Relaxed structures: P63/mmc Zr(0001) on P63/mmc Ho(0001)

9 cells of Zr(0001) on 7 of Ho(0001), with [1-210] along [5-4-10]; the film is strained by −2.0% and −2.0% in the plane and +1.4% along its normal. The learned potential PET-MAD placed the film on the substrate, for up to three pairs of terminations. DFT then relaxed up to 6 Å on each side of the interface, with the rest of the substrate held and the rest of the film rigid, and the same atoms of each slab alone.

The interface (Ho35Zr45), relaxed in r2SCAN+rVV10:
80
Lattice="-1.7974 9.3393 0 -7.1894 -6.2262 0 0 0 38.4" pbc="T T F"
Ho -7.189 -2.088 6.947
Ho -3.594 -2.088 6.947
Ho -5.392 1.025 6.947
Ho -1.797 1.025 6.947
Ho -7.189 4.138 6.947
Ho -3.594 4.138 6.947
Ho -1.797 7.251 6.947
Ho -7.189 -4.154 9.704
Ho -5.391 -1.041 9.704
Ho -1.797 -1.041 9.704
Ho -7.189 2.073 9.704
Ho -3.594 2.073 9.704
Ho -5.391 5.186 9.704
Ho -1.797 5.186 9.704
Ho -7.189 -2.075 12.577
Ho -3.595 -2.075 12.577
Ho -5.392 1.038 12.577
Ho -1.797 1.038 12.577
Ho -7.189 4.151 12.577
Ho -3.595 4.151 12.577
Ho -1.797 7.264 12.577
Ho -7.197 -4.115 15.33
Ho -1.776 -1.058 15.337
Ho -3.64 2.069 15.33
Ho -5.378 -1.018 15.363
Ho -7.216 2.094 15.369
Ho -5.405 5.197 15.385
Ho -1.808 5.172 15.367
Ho -1.799 1.026 18.015
Ho -7.165 -2.059 18.2
Ho -3.555 -2.062 18.169
Ho -5.415 1.07 18.216
Ho -3.627 4.107 18.151
Ho -7.221 4.197 18.155
Ho -1.797 7.22 18.196
Zr -5.418 5.283 20.823
Zr -7.201 0.101 20.898
Zr -4.31 -0.861 21.013
Zr -1.841 1.176 21.035
Zr -7.844 3.103 21.014
Zr -2.305 4.322 20.993
Zr -6.569 -3.09 21.085
Zr -4.782 2.256 21.072
Zr -3.116 7.395 21.056
Zr -5.368 -4.425 23.5
Zr -3.091 -2.311 23.496
Zr -6.05 -1.25 23.534
Zr -0.634 -0.201 23.527
Zr -3.619 0.809 23.535
Zr -6.614 1.827 23.53
Zr -1.242 2.896 23.532
Zr -4.196 3.996 23.487
Zr -1.804 6.038 23.521
Zr -6.63 -3.021 26.164
Zr -4.233 -0.946 26.164
Zr -7.229 0.092 26.164
Zr -1.837 1.129 26.164
Zr -4.832 2.167 26.164
Zr -7.828 3.205 26.164
Zr -2.436 4.243 26.164
Zr -5.432 5.28 26.164
Zr -3.035 7.356 26.164
Zr -5.428 -4.413 28.799
Zr -3.031 -2.338 28.799
Zr -6.027 -1.3 28.799
Zr -0.635 -0.263 28.799
Zr -3.631 0.775 28.799
Zr -6.626 1.813 28.799
Zr -1.234 2.85 28.799
Zr -4.23 3.888 28.799
Zr -1.833 5.963 28.799
Zr -6.629 -3.045 31.251
Zr -4.232 -0.97 31.251
Zr -7.228 0.068 31.251
Zr -1.836 1.106 31.251
Zr -4.831 2.143 31.251
Zr -7.827 3.181 31.251
Zr -2.435 4.219 31.251
Zr -5.431 5.256 31.251
Zr -3.034 7.332 31.251

The strained slab of P63/mmc Zr(0001) alone (Zr45), relaxed in r2SCAN+rVV10:
45
Lattice="-1.7974 9.3393 0 -7.1894 -6.2262 0 0 0 24" pbc="T T F"
Zr -6.622 -2.94 6.894
Zr -4.219 -0.857 6.889
Zr -7.222 0.182 6.887
Zr -1.83 1.22 6.887
Zr -4.825 2.25 6.894
Zr -7.813 3.291 6.889
Zr -2.422 4.329 6.889
Zr -5.425 5.371 6.888
Zr -3.027 7.439 6.894
Zr -5.431 -4.33 9.336
Zr -3.038 -2.254 9.336
Zr -6.032 -1.213 9.328
Zr -0.639 -0.175 9.328
Zr -3.634 0.859 9.337
Zr -6.633 1.897 9.336
Zr -1.24 2.934 9.336
Zr -4.234 3.975 9.328
Zr -1.837 6.047 9.336
Zr -6.63 -2.972 12
Zr -4.233 -0.896 12
Zr -7.229 0.141 12
Zr -1.837 1.179 12
Zr -4.832 2.217 12
Zr -7.828 3.255 12
Zr -2.436 4.292 12
Zr -5.432 5.33 12
Zr -3.035 7.405 12
Zr -5.428 -4.364 14.635
Zr -3.032 -2.288 14.635
Zr -6.027 -1.251 14.635
Zr -0.635 -0.213 14.635
Zr -3.631 0.825 14.635
Zr -6.626 1.862 14.635
Zr -1.234 2.9 14.635
Zr -4.23 3.938 14.635
Zr -1.833 6.013 14.635
Zr -6.629 -2.996 17.087
Zr -4.232 -0.92 17.087
Zr -7.228 0.117 17.087
Zr -1.836 1.155 17.087
Zr -4.831 2.193 17.087
Zr -7.827 3.231 17.087
Zr -2.435 4.268 17.087
Zr -5.431 5.306 17.087
Zr -3.034 7.381 17.087
